Relaxed structures: P212121 BaSiO3(001) on P4/nmm PbClF(001)

4 cells of BaSiO3(001) on 6 of PbClF(001), with [100] along [120]; the film is strained by +3.4% and −4.9% in the plane and +1.3% along its normal. The learned potential PET-MAD placed the film on the substrate, for up to three pairs of terminations. DFT then relaxed up to 6 Å on each side of the interface, with the rest of the substrate held and the rest of the film rigid, and the same atoms of each slab alone.

The interface (24 Ba, 36 Cl, 36 F, 72 O, 36 Pb and 24 Si atoms), relaxed in r2SCAN+rVV10:
228
Lattice="4.0876 8.1752 0 -8.1752 8.1752 0 0 0 53.76" pbc="T T F"
Cl -2.038 4.093 7.358
Cl -6.126 8.18 7.358
Cl -2.038 8.18 7.358
Cl 2.05 8.18 7.358
Cl -6.126 12.268 7.358
Cl -2.038 12.268 7.358
Pb -0.006 2.035 8.444
Pb -4.094 6.123 8.444
Pb -0.006 6.123 8.444
Pb -4.094 10.211 8.444
Pb -0.006 10.211 8.444
Pb -4.094 14.298 8.444
F 0.001 0.006 9.941
F -2.042 2.047 9.937
F -4.086 4.093 9.941
F 0.001 4.093 9.941
F -6.129 6.135 9.937
F -2.042 6.135 9.937
F 2.046 6.135 9.937
F -4.086 8.181 9.941
F 0.001 8.181 9.941
F -6.129 10.223 9.937
F -2.042 10.223 9.937
F -4.086 12.268 9.941
Pb -2.044 4.089 11.422
Pb 2.044 4.089 11.422
Pb -6.131 8.177 11.422
Pb -2.044 8.177 11.422
Pb 2.044 8.177 11.422
Pb -2.044 12.264 11.422
Cl 0 2.044 12.489
Cl -4.088 6.131 12.489
Cl 0 6.131 12.489
Cl -4.088 10.219 12.489
Cl 0 10.219 12.489
Cl -4.088 14.306 12.489
Cl -2.044 4.088 14.63
Cl 2.044 4.088 14.63
Cl -6.131 8.175 14.63
Cl -2.044 8.175 14.63
Cl 2.044 8.175 14.63
Cl -2.044 12.263 14.63
Pb 0 2.044 15.676
Pb -4.088 6.131 15.676
Pb 0 6.131 15.676
Pb -4.088 10.219 15.676
Pb 0 10.219 15.676
Pb -4.088 14.306 15.676
F 0 0 17.157
F -2.044 2.044 17.157
F -4.088 4.088 17.157
F 0 4.088 17.157
F -6.131 6.131 17.157
F -2.044 6.131 17.157
F 2.044 6.131 17.157
F -4.088 8.175 17.157
F 0 8.175 17.157
F -6.131 10.219 17.157
F -2.044 10.219 17.157
F -4.088 12.263 17.157
Pb -2.044 4.088 18.638
Pb 2.044 4.088 18.638
Pb -6.131 8.175 18.638
Pb -2.044 8.175 18.638
Pb 2.044 8.175 18.638
Pb -2.044 12.263 18.638
Cl 0 2.044 19.684
Cl -4.088 6.131 19.684
Cl 0 6.131 19.684
Cl -4.088 10.219 19.684
Cl 0 10.219 19.684
Cl -4.088 14.306 19.684
Cl -2.044 4.088 21.825
Cl 2.044 4.088 21.825
Cl -6.131 8.175 21.825
Cl -2.044 8.175 21.825
Cl 2.044 8.175 21.825
Cl -2.044 12.263 21.825
Pb -4.09 10.184 22.78
Pb -4.092 14.338 22.782
Pb -0.061 2.096 22.931
Pb -0.076 6.101 22.947
Pb 0.058 10.258 22.943
Pb -4.02 6.088 22.955
F 2.043 10.104 24.348
F -4.081 12.246 24.302
F -0.121 12.268 24.33
F 0 0.021 24.387
F 0.126 4.093 24.351
F 2.03 6.144 24.368
F -6.131 6.212 24.366
F -2.046 6.24 24.383
F -4.078 8.193 24.43
F -0.004 8.165 24.43
F -6.114 10.179 24.381
F -2.048 10.173 24.381
Pb 2.049 4.106 25.721
Pb -2.088 12.258 25.71
Pb -6.149 8.181 25.785
Pb -2.057 8.196 25.819
Pb 2.05 8.187 25.781
Cl -4.136 14.325 26.819
Cl -0.054 1.998 27.038
Cl -4.167 6.226 27.04
Cl -3.873 10.229 27.041
Cl -0.064 10.285 27.032
Pb -2.092 4.14 27.144
Cl 0.191 5.996 27.203
O -2.446 4.308 29.34
O -0.99 8.344 29.725
O -5.942 10.443 29.728
Ba 1.859 4.867 29.95
Ba -1.571 10.829 29.928
O -3.85 14.52 29.881
Ba -0.206 0.669 29.958
Ba -3.367 6.902 30.076
O 1.6 7.472 30.316
O -1.38 13.441 30.614
O -0.361 3.217 30.709
Si -1.9 3.611 30.709
Si 0.074 7.711 30.719
O -3.563 9.392 30.692
Si -5.115 9.749 30.877
Si -2.922 13.779 30.917
O 1.225 10.471 31.023
O -0.551 6.231 31.201
O -5.865 8.295 31.25
O -3.69 12.322 31.256
O -2.213 4.516 32.064
O 0.095 8.478 32.217
O -5.222 10.541 32.355
O -2.966 14.509 32.428
Si 0.547 10.048 32.502
Si -1.444 5.921 32.561
O 2.351 4.836 32.727
O -2.706 6.891 32.733
Si -6.553 7.893 32.711
O -0.826 10.856 32.676
Si -4.551 12.04 32.651
O 0.282 0.573 32.912
Ba 0.191 3.107 33.474
Ba -4.83 5.132 33.485
Ba 2.213 7.258 33.516
Ba -2.945 9.287 33.551
O 1.593 10.051 33.718
O -0.511 5.693 33.835
O -5.465 7.848 33.882
O -3.559 11.918 33.895
O 1.296 2.809 35.884
O -3.813 4.853 35.884
O 3.34 6.896 35.884
O -1.769 8.94 35.884
Ba -1.213 6.332 36.253
Ba -6.323 8.376 36.253
Ba 0.831 10.42 36.253
Ba -4.279 12.464 36.253
O -1.081 3.732 36.803
O 0.962 7.819 36.803
O -4.147 9.863 36.803
O -2.103 13.951 36.803
Si 0.463 3.446 37.089
Si -4.646 5.49 37.089
Si 2.507 7.534 37.089
Si -2.603 9.578 37.089
O 1.235 4.868 37.489
O -3.875 6.912 37.489
O 3.279 8.956 37.489
O -1.831 11 37.489
O 0.574 2.655 38.549
O -4.535 4.698 38.549
O 2.618 6.742 38.549
O -2.492 8.786 38.549
Si -0.034 1.147 38.919
Si 2.01 5.234 38.919
Si -3.099 7.278 38.919
Si -1.056 11.366 38.919
O -1.776 6.409 39.12
O -6.885 8.453 39.12
O 0.268 10.497 39.12
O -4.842 12.54 39.12
Ba -1.655 3.942 39.817
Ba 0.388 8.03 39.817
Ba -4.721 10.074 39.817
Ba -2.677 14.161 39.817
O -1.059 1.238 40.137
O 0.985 5.326 40.137
O -4.125 7.37 40.137
O -2.081 11.457 40.137
O -2.622 4.316 42.19
O -0.578 8.404 42.19
O -5.688 10.447 42.19
O -3.644 14.535 42.19
Ba -0.249 0.714 42.585
Ba 1.795 4.801 42.585
Ba -3.315 6.845 42.585
Ba -1.271 10.933 42.585
O -0.34 3.282 43.285
O 1.704 7.37 43.285
O -3.406 9.414 43.285
O -1.362 13.501 43.285
Si -1.901 3.636 43.441
Si 0.143 7.724 43.441
Si -4.966 9.767 43.441
Si -2.923 13.855 43.441
O -0.705 6.334 43.773
O -5.815 8.378 43.773
O 1.339 10.422 43.773
O -3.771 12.465 43.773
O -2.059 4.455 44.881
O -0.015 8.543 44.881
O -5.125 10.587 44.881
O -3.081 14.674 44.881
Si -1.399 5.958 45.262
Si -6.509 8.002 45.262
Si 0.645 10.045 45.262
Si -4.465 12.089 45.262
O 0.351 0.711 45.473
O 2.395 4.798 45.473
O -2.715 6.842 45.473
O -0.671 10.93 45.473
Ba 0.155 3.155 46.084
Ba -4.955 5.199 46.084
Ba 2.199 7.243 46.084
Ba -2.911 9.287 46.084
O -0.285 5.804 46.376
O -5.394 7.848 46.376
O 1.759 9.892 46.376
O -3.351 11.936 46.376

The strained slab of P212121 BaSiO3(001) alone (24 Ba, 72 O and 24 Si atoms), relaxed in r2SCAN+rVV10:
120
Lattice="4.0876 8.1752 0 -8.1752 8.1752 0 0 0 30.24" pbc="T T F"
O -2.823 4.305 6.769
O -0.779 8.392 6.769
O -5.888 10.436 6.769
O -3.844 14.524 6.769
Ba -0.247 0.706 7.091
Ba 1.797 4.794 7.091
Ba -3.312 6.838 7.091
Ba -1.268 10.925 7.091
O -0.388 3.288 7.642
O 1.656 7.376 7.642
O -3.453 9.419 7.642
O -1.41 13.507 7.642
Si -1.939 3.61 7.884
Si 0.105 7.697 7.884
Si -5.005 9.741 7.884
Si -2.961 13.829 7.884
O -0.644 6.246 8.278
O -5.754 8.289 8.278
O 1.4 10.333 8.278
O -3.71 12.377 8.278
O -2.027 4.374 9.381
O 0.017 8.461 9.381
O -5.093 10.505 9.381
O -3.049 14.593 9.381
Si -1.436 5.897 9.698
Si -6.546 7.941 9.698
Si 0.607 9.985 9.698
Si -4.502 12.029 9.698
O 0.305 0.667 9.818
O 2.349 4.755 9.818
O -2.76 6.798 9.818
O -0.717 10.886 9.818
Ba 0.192 3.123 10.581
Ba -4.917 5.166 10.581
Ba 2.236 7.21 10.581
Ba -2.873 9.254 10.581
O -0.429 5.813 10.937
O -5.539 7.856 10.937
O 1.615 9.9 10.937
O -3.495 11.944 10.937
O 1.276 2.797 12.972
O -3.834 4.841 12.972
O 3.319 6.885 12.972
O -1.79 8.929 12.972
Ba -1.234 6.321 13.34
Ba -6.343 8.365 13.34
Ba 0.81 10.409 13.34
Ba -4.3 12.452 13.34
O -1.102 3.72 13.89
O 0.942 7.808 13.89
O -4.168 9.852 13.89
O -2.124 13.939 13.89
Si 0.442 3.435 14.177
Si -4.667 5.479 14.177
Si 2.486 7.522 14.177
Si -2.623 9.566 14.177
O 1.214 4.857 14.576
O -3.896 6.901 14.576
O 3.258 8.945 14.576
O -1.852 10.988 14.576
O 0.553 2.643 15.637
O -4.556 4.687 15.637
O 2.597 6.731 15.637
O -2.512 8.775 15.637
Si -0.055 1.135 16.006
Si 1.989 5.223 16.006
Si -3.12 7.267 16.006
Si -1.077 11.354 16.006
O -1.797 6.398 16.207
O -6.906 8.442 16.207
O 0.247 10.485 16.207
O -4.862 12.529 16.207
Ba -1.676 3.931 16.905
Ba 0.368 8.019 16.905
Ba -4.742 10.062 16.905
Ba -2.698 14.15 16.905
O -1.08 1.227 17.224
O 0.964 5.315 17.224
O -4.146 7.359 17.224
O -2.102 11.446 17.224
O -2.643 4.305 19.277
O -0.599 8.392 19.277
O -5.708 10.436 19.277
O -3.664 14.524 19.277
Ba -0.27 0.703 19.673
Ba 1.774 4.79 19.673
Ba -3.336 6.834 19.673
Ba -1.292 10.921 19.673
O -0.361 3.271 20.373
O 1.683 7.359 20.373
O -3.427 9.402 20.373
O -1.383 13.49 20.373
Si -1.921 3.625 20.528
Si 0.122 7.712 20.528
Si -4.987 9.756 20.528
Si -2.943 13.844 20.528
O -0.726 6.323 20.86
O -5.835 8.367 20.86
O 1.318 10.41 20.86
O -3.792 12.454 20.86
O -2.08 4.444 21.968
O -0.036 8.532 21.968
O -5.146 10.575 21.968
O -3.102 14.663 21.968
Si -1.42 5.947 22.349
Si -6.53 7.99 22.349
Si 0.624 10.034 22.349
Si -4.486 12.078 22.349
O 0.33 0.7 22.56
O 2.374 4.787 22.56
O -2.736 6.831 22.56
O -0.692 10.919 22.56
Ba 0.134 3.144 23.171
Ba -4.976 5.188 23.171
Ba 2.178 7.232 23.171
Ba -2.932 9.275 23.171
O -0.306 5.793 23.464
O -5.415 7.837 23.464
O 1.738 9.881 23.464
O -3.372 11.925 23.464
